Relaxed surfaces of NaTlBaO3 (Cc)

Miller indices refer to the conventional cell with roughly a = 5.8 Å, b = 11.8 Å, c = 5.9 Å, beta = 104.5°. A slab's termination, or an adsorbate's site, needn't be the most stable one. Unless it was free, the lattice is the bulk crystal's, which may come from another functional.

A (10-1) slab (10 Ba, 10 Na, 30 O and 10 Tl atoms), relaxed in r2SCAN with the first 12 atoms held:
60
Lattice="7.1946 0 0 0 11.7139 0 0 0 25.139" pbc="T T F"
O 4.407 0.718 12.542
O 0.81 5.139 12.542
O 0.993 0.749 12.597
Ba 6.28 2.882 12.559
Ba 2.683 2.975 12.559
O 4.59 5.108 12.597
Na 2.692 6.585 12.568
Tl 6.285 6.57 12.566
O 6.053 8.703 12.576
O 2.456 8.867 12.576
Tl 2.688 11.001 12.566
Na 6.289 10.986 12.568
O 0.771 0.859 7.824
O 4.368 4.998 7.824
Na 6.389 6.698 7.805
Na 2.792 10.873 7.805
O 4.656 0.767 7.928
O 1.058 5.09 7.928
Tl 2.881 6.515 7.919
Tl 6.478 11.056 7.919
O 2.594 8.551 8.136
O 6.191 9.019 8.136
Ba 2.654 2.831 8.18
Ba 6.252 3.026 8.18
Tl 4.539 0.653 10.232
O 4.458 2.841 10.235
O 0.861 3.016 10.235
Tl 0.941 5.204 10.232
O 6.395 6.58 10.224
Ba 0.915 8.815 10.225
Ba 4.512 8.756 10.225
O 2.798 10.991 10.224
Na 0.924 0.701 10.263
Na 4.521 5.156 10.263
O 2.681 6.521 10.256
O 6.278 11.05 10.256
Tl 0.872 0.663 14.904
Na 4.481 0.702 14.874
O 0.963 2.845 14.905
O 4.561 3.012 14.905
Na 0.884 5.154 14.874
Tl 4.47 5.194 14.904
O 2.739 6.515 14.879
O 6.215 6.569 14.911
Ba 0.826 8.757 14.918
Ba 4.423 8.813 14.918
O 2.618 11.002 14.911
O 6.336 11.056 14.879
Ba 2.754 2.833 16.96
Ba 6.351 3.024 16.96
O 2.653 8.561 16.985
O 6.251 9.01 16.985
O 0.73 0.756 17.214
O 4.328 5.101 17.214
Tl 2.507 6.507 17.211
Tl 6.104 11.064 17.211
O 4.611 0.873 17.313
O 1.014 4.984 17.313
Na 6.201 6.687 17.331
Na 2.604 10.883 17.331

A (010) slab (4 Ba, 4 Na, 12 O and 4 Tl atoms), relaxed in r2SCAN:
24
Lattice="5.8449 0 0 -1.4725 5.7135 0 0 0 27.6072" pbc="T T F"
O 5.147 0.847 8.081
Ba -1.08 4.407 8.134
Tl 5.418 1.434 10.066
O 3.75 3.105 10.082
O -0.047 5.522 10.139
Na 1.853 4.322 10.36
Na 2.552 1.438 11.406
O 0.612 2.706 11.528
Tl -1.09 4.323 11.643
O 4.478 0.128 11.658
O 2.573 1.39 13.842
Ba -0.36 1.484 13.77
O -1.086 4.246 13.765
Ba 1.826 4.34 13.837
O 0.82 2.985 15.949
Tl 2.569 1.466 15.964
O 2.798 5.563 16.08
Na -1.107 4.295 16.201
Na -0.333 1.466 17.247
O 1.564 0.249 17.526
O 3.612 2.665 17.468
Tl 1.76 4.291 17.541
Ba 2.579 1.55 19.473
O 1.488 3.703 19.526

A (110) slab (6 Ba, 6 Na, 18 O and 6 Tl atoms), relaxed in r2SCAN with the first 14 atoms held:
36
Lattice="5.9002 0 0 0.7294 6.5048 0 0 0 30.455" pbc="T T F"
Na 5.158 5.847 12.363
Na 1.479 0.654 12.996
O 3.356 5.171 13.715
O 1.326 2.787 13.827
Ba 4.43 2.598 13.922
O 5.577 0.015 14.366
Tl 1.477 4.631 14.913
Tl 4.427 5.916 15.534
O 5.508 4.045 16.116
O 3.547 1.408 16.304
Ba 0.75 1.451 16.511
O 2.558 5.338 16.74
Na 3.699 3.385 17.459
Na 0.749 4.696 18.092
Na 2.823 3.02 8.016
O 4.017 1.169 8.626
O 3.005 5.021 8.994
Ba 5.658 5.113 9.036
O 1.101 2.482 9.298
Tl 2.15 0.556 9.736
Tl 5.114 1.885 10.385
O 1.031 6.482 10.956
O 5.079 3.85 11.293
Ba 2.21 3.878 11.397
O 3.284 1.273 11.627
O 1.887 2.743 18.855
Ba 2.947 0.173 18.989
O 5.819 0.265 19.033
O 4.852 4.077 19.518
Tl 5.935 2.166 20.073
Tl 2.996 3.49 20.718
O 4.057 1.564 21.178
O 2.8 5.574 21.346
Ba 6.091 5.465 21.38
O 1.129 2.895 21.832
Na 2.303 1.027 22.411

A (131) slab (8 Ba, 8 Na, 24 O and 8 Tl atoms), relaxed in r2SCAN with the first 22 atoms held:
48
Lattice="8.3096 0 0 2.6516 8.897 0 0 0 26.2712" pbc="T T F"
O 6.312 4.21 11.75
Tl 5.601 2.026 11.805
Na 6.935 6.473 11.818
Ba 10.292 7.904 11.948
O 7.556 8.74 11.906
Ba 9.032 3.436 12.011
O 3.464 2.619 12.099
Tl 2.76 0.432 12.161
Na 4.072 4.886 12.154
O 4.664 7.161 12.213
O 7.258 1.544 13.08
O 8.7 5.958 13.191
O 2.64 0.424 14.395
Na 3.263 2.687 14.464
Tl 4.581 7.137 14.45
Ba 6.621 4.118 14.593
O 3.884 4.954 14.551
O 2.444 7.73 14.745
Ba 8.012 8.547 14.657
Na 0.401 1.1 14.8
Tl 1.74 5.543 14.807
O 9.302 3.375 14.859
O 4.636 4.707 8.449
O 8.579 3.743 9.132
Na 7.923 1.27 9.154
O 10.073 7.845 9.165
Tl 9.181 5.897 9.254
Ba 3.073 2.999 9.36
Tl 6.436 4.179 9.375
Ba 4.316 6.984 9.403
O 7.091 6.46 9.509
Na 7.897 8.639 9.512
O 5.732 1.969 9.606
O 1.468 0.84 10.478
O 2.44 5.274 10.642
O 5.036 2.241 15.828
O 6.099 6.674 15.947
O 9.917 5.585 17.016
Ba 3.023 0.559 17.148
O 8.576 1.105 17.125
Na 10.391 7.828 17.102
Tl 9.223 3.371 17.195
Ba 4.299 4.557 17.202
Tl 6.473 1.667 17.402
O 7.06 3.796 17.538
Na 7.76 6.285 17.485
O 8.221 8.637 17.496
O 2.774 2.839 18.043
